Relaxed structures from a DFT study of these cases:
- Ni in place of one Al atom in the top plane of the Al-terminated Al3Ti(110) surface
- Ni in place of one Al atom 1.1 Å below the Al-terminated Al3Ti(110) surface
- Ni in place of one Al atom 4.0 Å below the Al-terminated Al3Ti(110) surface
- Ni in place of one Al atom 5.4 Å below the Al-terminated Al3Ti(110) surface

They can include metastable forms, forms that only their symmetry keeps from distorting, and reference structures, such as a clean host or a free molecule. Many lattices were held, and may come from another functional. Learned potentials proposed many of the starting structures, and made any amorphous part.

A slab (41 Al, 1 Ni and 12 Ti atoms), relaxed in rev-vdW-DF2 with the first 18 atoms held:
54
Lattice="9.1961 0 0 -4.0263 7.6053 0 0 0 24.3" pbc="T T F"
Al 4.598 0 5.5
Al 6.992 1.268 5.5
Al 0.191 2.535 5.5
Al 2.585 3.803 5.5
Al 4.979 5.07 5.5
Al -1.823 6.338 5.5
Ti 0 0 6.854
Al 2.394 1.268 6.854
Ti 4.789 2.535 6.854
Al -2.013 3.803 6.854
Ti 0.381 5.07 6.854
Al 2.776 6.338 6.854
Al 4.598 0 8.209
Al 6.992 1.268 8.209
Al 0.191 2.535 8.209
Al 2.585 3.803 8.209
Al 4.979 5.07 8.209
Al -1.823 6.338 8.209
Al -0.001 0 9.564
Ti 2.394 1.267 9.634
Al 4.791 2.532 9.564
Ti -2.012 3.804 9.635
Al 0.382 5.069 9.564
Ti 2.775 6.336 9.635
Al 4.599 -0.001 10.934
Al 6.992 1.267 10.939
Al 0.19 2.534 10.934
Al 2.587 3.798 10.934
Al 4.979 5.069 10.935
Al -1.825 6.341 10.934
Ti 9.186 0.005 12.277
Al 2.394 1.266 12.324
Ti 4.798 2.529 12.277
Al -2.009 3.796 12.324
Ti 0.381 5.07 12.272
Al 2.771 6.342 12.324
Al 0.215 2.54 13.632
Al 2.601 3.798 13.639
Al 4.98 5.07 13.63
Al -1.838 6.342 13.64
Al 0.547 7.6 13.632
Al 6.993 1.268 13.654
Ti 2.395 1.267 15.041
Ti -2.005 3.805 15.024
Ti 2.768 6.336 15.026
Al 9.152 0.042 15.214
Al 4.837 2.487 15.214
Al 0.382 5.068 15.191
Ni 6.991 1.259 16.039
Al 4.716 0.052 16.314
Al 0.069 2.478 16.313
Al 2.561 3.772 16.293
Al 4.981 5.066 16.285
Al -1.797 6.365 16.293

A slab (41 Al, 1 Ni and 12 Ti atoms), relaxed in rev-vdW-DF2 with the first 18 atoms held:
54
Lattice="9.1961 0 0 -4.0263 7.6053 0 0 0 24.3" pbc="T T F"
Al 4.598 0 5.5
Al 6.992 1.268 5.5
Al 0.191 2.535 5.5
Al 2.585 3.803 5.5
Al 4.979 5.07 5.5
Al -1.823 6.338 5.5
Ti 0 0 6.854
Al 2.394 1.268 6.854
Ti 4.789 2.535 6.854
Al -2.013 3.803 6.854
Ti 0.381 5.07 6.854
Al 2.776 6.338 6.854
Al 4.598 0 8.209
Al 6.992 1.268 8.209
Al 0.191 2.535 8.209
Al 2.585 3.803 8.209
Al 4.979 5.07 8.209
Al -1.823 6.338 8.209
Al 0.002 0.001 9.567
Ti 2.394 1.268 9.647
Al 4.787 2.534 9.567
Ti 7.182 3.802 9.627
Al 0.381 5.07 9.56
Ti 2.777 6.339 9.627
Al 6.992 1.268 10.931
Al 0.189 2.538 10.936
Al 2.584 3.806 10.936
Al 4.98 5.071 10.932
Al -1.821 6.335 10.937
Al 0.575 7.602 10.937
Ti 0.013 0.008 12.272
Al 2.397 1.265 12.345
Ti 4.776 2.529 12.272
Al 7.171 3.796 12.308
Ti 0.382 5.071 12.274
Al 2.789 6.345 12.308
Al 6.992 1.269 13.63
Al 0.171 2.581 13.636
Al 2.559 3.846 13.636
Al 4.98 5.072 13.631
Al -1.794 6.294 13.637
Al 0.594 7.557 13.638
Ti 2.396 1.27 15.048
Ti 7.122 3.773 15.006
Ti 2.839 6.374 15.006
Ni 0.38 5.074 15.051
Al 0.04 0.023 15.195
Al 4.751 2.518 15.196
Al 6.994 1.271 16.28
Al 0.151 2.713 16.254
Al 2.465 3.939 16.254
Al 4.98 5.073 16.28
Al -1.702 6.211 16.255
Al 0.614 7.436 16.255

A slab (41 Al, 1 Ni and 12 Ti atoms), relaxed in rev-vdW-DF2 with the first 18 atoms held:
54
Lattice="9.1961 0 0 -4.0263 7.6053 0 0 0 24.3" pbc="T T F"
Al 4.598 0 5.5
Al 6.992 1.268 5.5
Al 0.191 2.535 5.5
Al 2.585 3.803 5.5
Al 4.979 5.07 5.5
Al -1.823 6.338 5.5
Ti 0 0 6.854
Al 2.394 1.268 6.854
Ti 4.789 2.535 6.854
Al -2.013 3.803 6.854
Ti 0.381 5.07 6.854
Al 2.776 6.338 6.854
Al 4.598 0 8.209
Al 6.992 1.268 8.209
Al 0.191 2.535 8.209
Al 2.585 3.803 8.209
Al 4.979 5.07 8.209
Al -1.823 6.338 8.209
Al 9.188 0.003 9.565
Ti 2.392 1.27 9.634
Al 4.792 2.528 9.558
Ti -2.013 3.806 9.634
Al 0.383 5.078 9.565
Ti 2.782 6.324 9.713
Al 4.61 0 10.938
Al 6.985 1.258 10.937
Al 0.176 2.528 10.932
Al 2.559 3.752 10.896
Al 5.036 5.063 10.896
Al -1.809 6.346 10.932
Al 2.374 1.252 12.329
Ti 4.782 2.548 12.263
Al -1.989 3.811 12.329
Ti 0.474 5.078 12.258
Ni 3.17 5.593 12.316
Ti 5.111 7.533 12.258
Al 6.984 1.232 13.608
Al 0.166 2.514 13.633
Al -1.792 6.347 13.633
Al 0.606 7.592 13.608
Al 2.546 3.755 13.715
Al 5.04 5.075 13.715
Ti 2.388 1.272 15.047
Ti -2.013 3.811 15.047
Ti 2.786 6.318 14.972
Al 4.782 2.548 15.194
Al 0.394 5.077 15.164
Al 5.157 7.599 15.164
Al 4.6 0.005 16.261
Al 6.988 1.269 16.261
Al 0.184 2.54 16.285
Al -1.822 6.346 16.286
Al 2.589 3.814 16.352
Al 4.968 5.074 16.353

A slab (41 Al, 1 Ni and 12 Ti atoms), relaxed in rev-vdW-DF2 with the first 18 atoms held:
54
Lattice="9.1961 0 0 -4.0263 7.6053 0 0 0 24.3" pbc="T T F"
Al 4.598 0 5.5
Al 6.992 1.268 5.5
Al 0.191 2.535 5.5
Al 2.585 3.803 5.5
Al 4.979 5.07 5.5
Al -1.823 6.338 5.5
Ti 0 0 6.854
Al 2.394 1.268 6.854
Ti 4.789 2.535 6.854
Al -2.013 3.803 6.854
Ti 0.381 5.07 6.854
Al 2.776 6.338 6.854
Al 4.598 0 8.209
Al 6.992 1.268 8.209
Al 0.191 2.535 8.209
Al 2.585 3.803 8.209
Al 4.979 5.07 8.209
Al -1.823 6.338 8.209
Al -0.023 0.12 9.583
Ti 2.394 1.283 9.614
Al 4.789 2.534 9.564
Ti 7.183 3.787 9.613
Al 0.404 4.95 9.584
Ti 2.775 6.338 9.629
Al 4.61 0.002 10.923
Al 7.076 1.312 10.934
Ni 0.19 2.536 10.889
Al 2.5 3.757 10.935
Al 4.966 5.067 10.922
Al -1.823 6.338 10.912
Al 2.329 1.329 12.269
Ti 4.789 2.535 12.253
Al -1.947 3.74 12.268
Ti 0.392 5.074 12.255
Al 2.776 6.337 12.315
Ti 5.16 7.601 12.254
Al 0.191 2.535 13.483
Al 4.584 0.012 13.616
Al 6.989 1.258 13.638
Al 2.589 3.812 13.638
Al 4.994 5.058 13.615
Al -1.822 6.338 13.597
Ti 2.395 1.269 14.999
Ti -2.013 3.801 14.999
Ti 2.776 6.338 15.034
Al -0.001 0.001 15.161
Al 4.789 2.535 15.158
Al 0.383 5.07 15.162
Al 0.191 2.535 16.187
Al 4.594 0.005 16.268
Al 6.99 1.273 16.282
Al 2.588 3.797 16.282
Al 4.984 5.066 16.268
Al -1.822 6.338 16.25
